Relaxed crystal structures

Rb3VTe4 (I-43m), relaxed in r2SCAN:
{"group": "I-43m", "cell": {"a": 8.781}, "sites": [["Rb", "6b", 0, 0.5, 0.5], ["V", "2a", 0, 0, 0], ["Te", "8c", 0.1654, 0.1654, 0.1654]]}

Na3VS4 (I-43m), relaxed in r2SCAN:
{"group": "I-43m", "cell": {"a": 7.028}, "sites": [["Na", "6b", 0, 0.5, 0.5], ["V", "2a", 0, 0, 0], ["S", "8c", 0.1774, 0.1774, 0.1774]]}

Cs3VSe4 (I-43m), relaxed in r2SCAN:
{"group": "I-43m", "cell": {"a": 8.615}, "sites": [["Cs", "6b", 0, 0.5, 0.5], ["V", "2a", 0, 0, 0], ["Se", "8c", 0.1533, 0.1533, 0.1533]]}

K3TaSe4 (I-43m), relaxed in r2SCAN:
{"group": "I-43m", "cell": {"a": 8.042}, "sites": [["K", "6b", 0, 0.5, 0.5], ["Ta", "2a", 0, 0, 0], ["Se", "8c", 0.1731, 0.1731, 0.1731]]}

K3TaTe4 (I-43m), relaxed in r2SCAN:
{"group": "I-43m", "cell": {"a": 8.578}, "sites": [["K", "6b", 0, 0.5, 0.5], ["Ta", "2a", 0, 0, 0], ["Te", "8c", 0.1768, 0.1768, 0.1768]]}

Na3TaSe4 (I-43m), relaxed in r2SCAN:
{"group": "I-43m", "cell": {"a": 7.468}, "sites": [["Na", "6b", 0, 0.5, 0.5], ["Ta", "2a", 0, 0, 0], ["Se", "8c", 0.1861, 0.1861, 0.1861]]}

Na3TaTe4 (P-43m), relaxed in r2SCAN:
{"group": "P-43m", "cell": {"a": 7.563}, "sites": [["Na", "3d", 0.5, 0, 0], ["Ta", "1a", 0, 0, 0], ["Te", "4e", 0.2007, 0.2007, 0.2007]]}

Li3TaTe4 (P-43m), relaxed in r2SCAN:
{"group": "P-43m", "cell": {"a": 6.638}, "sites": [["Li", "3d", 0.5, 0, 0], ["Ta", "1a", 0, 0, 0], ["Te", "4e", 0.228, 0.228, 0.228]]}

Li3NbTe4 (P-43m), relaxed in r2SCAN:
{"group": "P-43m", "cell": {"a": 6.636}, "sites": [["Li", "3d", 0.5, 0, 0], ["Nb", "1a", 0, 0, 0], ["Te", "4e", 0.2286, 0.2286, 0.2286]]}

Li3NbSe4 (P-43m), relaxed in r2SCAN:
{"group": "P-43m", "cell": {"a": 6.269}, "sites": [["Li", "3d", 0.5, 0, 0], ["Nb", "1a", 0, 0, 0], ["Se", "4e", 0.2213, 0.2213, 0.2213]]}
